Relaxed structures from a DFT study of these cases:
- the reaction Si(acnac)2* + Hacnac(g) → Si(acnac)3* + H* (on O) (acnac = 4-iminopent-2-en-2-olate) at a top Si atom (originally bonded to 4 O) on amorphous SiO2 with 1.4 free OH per nm²
- a top Si atom (originally bonded to 4 O) carrying 2 acnac (the surface has 2 H on its O atoms; acnac = 4-iminopent-2-en-2-olate) on amorphous SiO2 with 1.4 free OH per nm²
- a top Si atom (originally bonded to 4 O) carrying 3 acnac (the surface has 3 H on its O atoms; acnac = 4-iminopent-2-en-2-olate) on amorphous SiO2 with 1.4 free OH per nm²

They can include metastable forms and reference structures, such as a clean host or a free molecule. Learned potentials proposed many of the starting structures, and made any amorphous part.

A slab (C15H35N3O61Si29), relaxed in r2SCAN+rVV10 with the first 34 atoms held:
143
Lattice="12.0481 0 0 -0.1842 12.0409 0 0 0 30" pbc="T T F"
H 6.495 8.504 6
H 1.397 2.37 6.221
H 5.891 4.253 6.189
H 11.44 11.547 6.236
O 0.269 11.591 6.618
O 0.771 2.226 6.933
O 8.161 3.645 7.092
H 10.633 4.226 7.212
Si 6.606 3.958 7.436
Si 6.571 8.685 7.449
Si 0.771 0.764 7.654
O 7.192 10.182 7.744
H 2.94 4.14 7.884
Si 9.444 3.98 8.027
O 5.941 2.668 8.148
O 7.549 7.546 8.092
O 5.076 8.57 8.086
O 2.237 0.405 8.21
O 6.488 5.182 8.481
O 9.145 0.083 8.704
O 11.695 0.874 8.784
O 9.067 5.368 8.81
O 3.884 10.753 8.875
O 9.703 2.679 8.951
Si 7.654 6.183 8.968
Si 7.948 10.878 9.001
Si 3.326 0.06 9.346
Si 10.2 1.178 9.301
Si 4.285 9.267 9.312
O 8.806 9.659 9.647
O 2.968 8.441 9.835
O 6.863 11.426 10.101
O 5.329 9.28 10.562
O 2.308 11.819 10.685
Si 2.922 4.264 9.384
Si 5.326 2.507 9.611
O 3.035 5.858 9.556
O 4.496 1.127 9.655
O 4.286 3.658 10.023
O 1.676 3.623 10.25
O 6.688 2.687 10.444
O 7.402 6.432 10.561
Si 2.904 7.039 10.624
O 10.318 1.011 10.895
Si 9.198 9.531 11.254
O 1.509 6.85 11.381
O 4.178 7.102 11.644
O 10.716 9.985 11.555
Si 7.627 2.616 11.723
O 9.138 3.209 11.746
Si 7.117 11.634 11.683
Si 1.269 3.253 11.805
O 9.029 8.006 11.818
Si 5.054 8.443 11.931
O 7.914 1.049 11.962
O 11.742 2.917 11.99
Si 7.717 7.051 12.024
Si 10.337 2.124 12.075
O 8.176 10.482 12.095
Si 2.059 0.279 12.165
O 2.09 1.91 12.255
O 0.363 11.807 12.447
O 6.492 8.014 12.513
H 10.996 6.828 12.63
O 5.803 11.705 12.634
O 1.604 4.564 12.73
Si 1.086 6.123 12.77
Si 11.666 10.412 12.807
O 6.761 3.276 12.885
O 11.521 6.056 12.859
O 4.303 9.374 12.982
O 0.738 9.261 13.053
O 7.867 5.994 13.241
O 2.869 11.651 13.261
O 10.054 1.356 13.483
O 1.771 7.035 13.946
Si 3.651 10.435 14.005
Si 6.131 0.121 14.22
O 10.798 10.553 14.185
H 10.839 4.245 14.415
Si 1.361 8.559 14.402
Si 6.772 2.964 14.467
H 6.201 7.673 14.463
O 7.552 12.021 14.542
O 5.761 1.671 14.631
Si 8.994 1.066 14.703
Si 7.328 5.803 14.805
H 11.089 9.884 14.839
O 2.628 9.508 14.868
O 4.851 11.145 14.892
O 8.231 2.476 14.984
O 6.475 4.417 15.095
H 11.854 2.999 15.204
O 6.301 7.013 15.157
C 11.283 3.913 15.355
H 8.373 9.368 15.401
O 0.229 8.566 15.53
O 8.571 5.7 15.815
H 9.313 6.321 15.843
H 10.308 11.974 15.807
C 0.072 5.008 15.913
O 9.86 0.641 15.992
H 10.452 3.715 16.036
O 11.529 6.164 15.978
H 1.814 3.826 16.167
H 4.216 5.986 16.159
C 1.378 4.805 16.303
C 8.332 9.364 16.496
C 2.191 5.843 16.79
O 10.243 8.027 16.796
H 7.708 8.518 16.788
H 7.883 10.3 16.82
C 3.648 5.605 17.013
N 1.706 7.045 17.01
Si -0.075 7.574 16.953
C 9.712 9.196 17.031
H 3.87 4.544 17.11
H 2.381 7.698 17.387
C 10.345 10.197 17.73
H 3.997 6.132 17.902
H 9.805 11.112 17.919
N 0.301 8.972 18.088
O 11.679 6.584 18.402
C 11.599 10.001 18.359
H 9.042 6.873 18.65
H 1.033 8.75 18.793
H 0.117 11.972 18.927
H 9.52 5.253 19.079
C 9.558 6.292 19.417
C -0.007 10.991 19.391
C 10.99 6.727 19.504
H 0.934 10.692 19.85
N 1.736 7.847 20.185
H 11.278 11.098 20.163
H 9.034 6.386 20.366
C 11.52 7.134 20.7
H 2.62 8.007 20.662
C 0.835 7.474 21.038
H 10.846 7.072 21.547
C 1.141 7.368 22.514
H 2.164 7.671 22.734
H 0.991 6.344 22.863
H 0.458 7.999 23.088
